Relaxed structures: I-42m Cu2ZnGeSe4(101) on I-42d CuGaSe2(101)

1 cell of Cu2ZnGeSe4(101) on 1 of CuGaSe2(101), with [010] along [010]; the film is strained by +0.6% and −0.6% in the plane and +0.0% along its normal. The learned potential PET-MAD placed the film on the substrate, for up to three pairs of terminations. DFT then relaxed up to 6 Å on each side of the interface, with the rest of the substrate held and the rest of the film rigid, and the same atoms of each slab alone.

The interface (20 Cu, 10 Ga, 5 Ge, 40 Se and 5 Zn atoms), relaxed in r2SCAN+rVV10:
80
Lattice="5.5943 0 0 2.7971 6.1885 0 0 0 64" pbc="T T F"
Se 3.815 1.667 7.597
Cu 5.514 0.382 8.288
Cu 5.272 2.949 8.883
Se 4.3 5.226 9.18
Ga 2.882 1.01 9.689
Se 1.42 2.841 10.434
Ga 2.802 4.752 11.03
Se 4.192 0.419 11.669
Cu 5.589 2.265 12.272
Se 4.217 4.126 12.896
Cu 5.594 5.989 13.52
Se 1.399 1.654 14.124
Ga 2.797 3.527 14.767
Se 6.971 5.39 15.391
Ga 5.594 1.065 16.015
Se 4.196 2.938 16.658
Cu 5.594 4.791 17.262
Se 1.42 0.466 17.886
Cu 2.797 2.329 18.51
Se 6.993 4.183 19.114
Ga 2.797 6.055 19.758
Se 4.174 1.73 20.381
Ga 5.594 3.593 21.005
Se 4.196 5.466 21.648
Cu 2.797 1.131 22.253
Se 1.42 2.994 22.876
Cu 2.797 4.858 23.5
Se 4.196 0.523 24.105
Ga 5.594 2.396 24.748
Se 4.174 4.259 25.372
Ga 5.594 6.122 25.995
Se 1.392 1.8 26.636
Cu 2.778 3.658 27.225
Se 7.021 5.525 27.865
Cu 5.598 1.199 28.504
Se 4.183 3.054 29.067
Ga 5.58 4.916 29.707
Se 1.404 0.597 30.357
Ga 2.863 2.434 30.999
Se 7.005 4.322 31.593
Cu 2.812 6.168 32.2
Se 4.194 1.784 32.86
Zn 5.534 3.69 33.515
Se 4.143 5.613 34.093
Cu 2.803 1.208 34.708
Se 1.424 3.034 35.362
Ge 2.783 4.922 35.953
Se 4.207 0.614 36.538
Cu 5.594 2.442 37.179
Se 4.154 4.233 37.804
Zn 5.586 6.143 38.428
Se 1.357 1.865 39.053
Cu 2.788 3.665 39.672
Se 7.007 5.49 40.34
Ge 5.583 1.19 40.916
Se 4.21 3.078 41.492
Cu 5.585 4.904 42.159
Se 1.357 0.515 42.778
Zn 2.789 2.425 43.403
Se 6.951 4.336 44.027
Cu 2.788 6.136 44.646
Se 4.21 1.772 45.314
Ge 5.583 3.661 45.89
Se 4.21 5.549 46.466
Cu 2.788 1.186 47.134
Se 1.357 2.986 47.752
Zn 2.789 4.896 48.377
Se 4.154 0.618 49.001
Cu 5.585 2.418 49.62
Se 4.21 4.243 50.288
Ge 5.583 6.131 50.864
Se 1.403 1.81 51.46
Cu 2.805 3.633 52.132
Se 6.915 5.427 52.723
Zn 5.589 1.069 53.382
Se 4.273 3.099 53.963
Cu 5.598 5.011 54.691
Ge 2.38 2.669 55.283
Se 1.317 0.588 55.405
Se 7.216 4.445 56.403

The strained slab of I-42m Cu2ZnGeSe4(101) alone (10 Cu, 5 Ge, 20 Se and 5 Zn atoms), relaxed in r2SCAN+rVV10:
40
Lattice="5.5943 0 0 2.7971 6.1885 0 0 0 38.4" pbc="T T F"
Se 3.953 1.99 7.168
Cu 5.411 0.523 7.984
Zn 5.166 3.338 8.638
Se 4.284 5.624 9.035
Cu 3.15 1.328 9.313
Se 1.508 3.02 10.127
Ge 2.78 4.976 10.799
Se 4.204 0.663 11.361
Cu 5.652 2.483 11.951
Se 4.154 4.233 12.629
Zn 5.586 6.143 13.253
Se 1.357 1.865 13.877
Cu 2.788 3.665 14.497
Se 7.007 5.49 15.164
Ge 5.583 1.19 15.74
Se 4.21 3.078 16.316
Cu 5.585 4.904 16.984
Se 1.357 0.515 17.603
Zn 2.789 2.425 18.227
Se 6.951 4.336 18.852
Cu 2.788 6.136 19.471
Se 4.21 1.772 20.139
Ge 5.583 3.661 20.714
Se 4.21 5.549 21.29
Cu 2.788 1.186 21.958
Se 1.357 2.986 22.577
Zn 2.789 4.896 23.201
Se 4.154 0.618 23.826
Cu 5.585 2.418 24.445
Se 4.21 4.243 25.113
Ge 5.583 6.131 25.688
Se 1.403 1.81 26.285
Cu 2.805 3.633 26.957
Se 6.915 5.427 27.547
Zn 5.589 1.069 28.206
Se 4.273 3.099 28.788
Cu 5.598 5.011 29.515
Ge 2.38 2.669 30.107
Se 1.317 0.588 30.229
Se 7.216 4.445 31.227

The interface (20 Cu, 10 Ga, 5 Ge, 40 Se and 5 Zn atoms), relaxed in r2SCAN+rVV10:
80
Lattice="5.5943 0 0 2.7971 6.1885 0 0 0 64" pbc="T T F"
Se 4.212 5.305 7.518
Se 6.908 2.914 8.53
Ga 2.404 0.838 8.707
Ga 2.785 4.657 9.303
Se 4.281 0.423 10.082
Cu 5.707 2.336 10.523
Se 4.198 4.105 11.22
Cu 5.562 5.978 11.836
Se 1.393 1.666 12.454
Ga 2.797 3.527 13.095
Se 6.971 5.39 13.719
Ga 5.594 1.065 14.342
Se 4.196 2.938 14.986
Cu 5.594 4.791 15.59
Se 1.42 0.466 16.214
Cu 2.797 2.329 16.838
Se 6.993 4.183 17.442
Ga 2.797 6.055 18.085
Se 4.174 1.73 18.709
Ga 5.594 3.593 19.333
Se 4.196 5.466 19.976
Cu 2.797 1.131 20.58
Se 1.42 2.994 21.204
Cu 2.797 4.858 21.828
Se 4.196 0.523 22.432
Ga 5.594 2.396 23.075
Se 4.174 4.259 23.699
Ga 5.594 6.122 24.323
Se 1.399 1.806 24.966
Cu 2.797 3.66 25.57
Se 7.014 5.523 26.194
Cu 5.588 1.196 26.804
Se 4.204 3.053 27.421
Ga 5.601 4.927 28.068
Se 1.366 0.601 28.672
Ga 2.784 2.457 29.287
Se 7.019 4.341 29.945
Cu 0.042 0.005 30.593
Se 4.198 1.844 31.177
Cu 5.594 3.697 31.757
Se 4.207 5.51 32.408
Ge 2.729 1.186 33.036
Se 6.991 3.101 33.596
Cu 2.801 4.925 34.224
Se 4.175 0.546 34.85
Zn 5.582 2.451 35.505
Se 4.15 4.352 36.109
Cu 5.605 6.149 36.709
Se 1.419 1.775 37.391
Ge 2.788 3.663 37.964
Se 7.009 5.551 38.54
Cu 5.587 1.188 39.208
Se 4.156 2.988 39.827
Zn 5.588 4.898 40.451
Se 1.359 0.62 41.075
Cu 2.79 2.42 41.695
Se 7.009 4.245 42.362
Ge 2.788 6.133 42.938
Se 4.212 1.833 43.514
Cu 5.587 3.659 44.182
Se 4.156 5.458 44.801
Zn 2.791 1.18 45.425
Se 6.953 3.091 46.05
Cu 2.79 4.891 46.669
Se 4.212 0.527 47.337
Ge 5.585 2.416 47.912
Se 4.212 4.304 48.488
Cu 5.587 6.129 49.156
Se 1.359 1.741 49.775
Zn 2.791 3.651 50.399
Se 6.953 5.562 51.024
Cu 5.655 1.116 51.71
Se 4.216 2.949 52.278
Ge 5.572 4.824 52.849
Se 1.517 0.582 53.532
Cu 3.156 2.28 54.334
Se 7.084 4.176 54.594
Zn 5.159 0.26 55.006
Cu 5.407 3.114 55.665
Se 3.973 1.623 56.482

The strained slab of I-42m Cu2ZnGeSe4(101) alone (10 Cu, 5 Ge, 20 Se and 5 Zn atoms), relaxed in r2SCAN+rVV10:
40
Lattice="5.5943 0 0 2.7971 6.1885 0 0 0 38.4" pbc="T T F"
Se 4.438 5.311 7.216
Se 6.917 2.991 8.175
Ge 2.4 0.912 8.325
Cu 2.774 4.76 8.86
Se 4.313 0.499 9.625
Zn 5.608 2.542 10.22
Se 4.114 4.367 10.842
Cu 5.614 6.156 11.414
Se 1.418 1.787 12.123
Ge 2.788 3.663 12.711
Se 7.009 5.551 13.287
Cu 5.587 1.188 13.955
Se 4.156 2.988 14.574
Zn 5.588 4.898 15.198
Se 1.359 0.62 15.822
Cu 2.79 2.42 16.441
Se 7.009 4.245 17.109
Ge 2.788 6.133 17.685
Se 4.212 1.833 18.261
Cu 5.587 3.659 18.929
Se 4.156 5.458 19.548
Zn 2.791 1.18 20.172
Se 6.953 3.091 20.797
Cu 2.79 4.891 21.416
Se 4.212 0.527 22.083
Ge 5.585 2.416 22.659
Se 4.212 4.304 23.235
Cu 5.587 6.129 23.903
Se 1.359 1.741 24.522
Zn 2.791 3.651 25.146
Se 6.953 5.562 25.771
Cu 5.655 1.116 26.457
Se 4.216 2.949 27.025
Ge 5.572 4.824 27.596
Se 1.517 0.582 28.279
Cu 3.156 2.28 29.081
Se 7.084 4.176 29.341
Zn 5.159 0.26 29.753
Cu 5.407 3.114 30.412
Se 3.973 1.623 31.228

The interface (20 Cu, 10 Ga, 5 Ge, 40 Se and 5 Zn atoms), relaxed in r2SCAN+rVV10:
80
Lattice="5.5943 0 0 2.7971 6.1885 0 0 0 64" pbc="T T F"
Se 3.815 1.667 7.438
Cu 5.514 0.382 8.129
Cu 5.272 2.949 8.724
Se 4.3 5.226 9.021
Ga 2.882 1.01 9.53
Se 1.42 2.841 10.275
Ga 2.802 4.752 10.871
Se 4.192 0.419 11.51
Cu 5.589 2.265 12.113
Se 4.217 4.126 12.737
Cu 5.594 5.989 13.361
Se 1.399 1.654 13.965
Ga 2.797 3.527 14.608
Se 6.971 5.39 15.232
Ga 5.594 1.065 15.856
Se 4.196 2.938 16.499
Cu 5.594 4.791 17.103
Se 1.42 0.466 17.727
Cu 2.797 2.329 18.351
Se 6.993 4.183 18.955
Ga 2.797 6.055 19.598
Se 4.174 1.73 20.222
Ga 5.594 3.593 20.846
Se 4.196 5.466 21.489
Cu 2.797 1.131 22.094
Se 1.42 2.994 22.717
Cu 2.797 4.858 23.341
Se 4.196 0.523 23.946
Ga 5.594 2.396 24.589
Se 4.174 4.259 25.212
Ga 5.594 6.122 25.836
Se 1.387 1.796 26.481
Cu 2.768 3.66 27.052
Se 7.024 5.525 27.712
Cu 5.636 1.189 28.377
Se 4.178 3.043 28.882
Ga 5.532 4.938 29.531
Se 1.351 0.553 30.261
Ga 2.831 2.364 30.777
Se 7.034 4.327 31.416
Se 4.314 1.613 32.548
Ge 5.511 3.576 33.211
Se 4.124 5.426 33.606
Cu 2.76 1.012 34.276
Se 1.376 2.846 34.96
Zn 2.816 4.782 35.568
Se 4.131 0.479 36.173
Cu 5.575 2.267 36.799
Se 4.206 4.096 37.479
Ge 5.574 5.99 38.044
Se 1.403 1.69 38.62
Cu 2.779 3.515 39.288
Se 6.942 5.315 39.907
Zn 5.577 1.037 40.531
Se 4.145 2.947 41.156
Cu 5.576 4.747 41.775
Se 1.403 0.384 42.442
Ge 2.777 2.272 43.018
Se 6.998 4.16 43.594
Cu 2.779 5.986 44.262
Se 4.145 1.597 44.881
Zn 5.577 3.508 45.505
Se 4.145 5.418 46.13
Cu 2.779 1.03 46.749
Se 1.403 2.855 47.417
Ge 2.777 4.743 47.992
Se 4.201 0.443 48.568
Cu 5.576 2.268 49.236
Se 4.145 4.068 49.855
Zn 5.577 5.978 50.479
Se 1.348 1.7 51.104
Cu 2.847 3.443 51.79
Se 7.001 5.277 52.358
Ge 5.56 0.963 52.929
Se 4.303 2.909 53.612
Cu 5.941 4.608 54.414
Se 1.478 0.315 54.674
Zn 2.35 2.587 55.086
Cu 2.598 5.441 55.745
Se 6.759 3.95 56.562
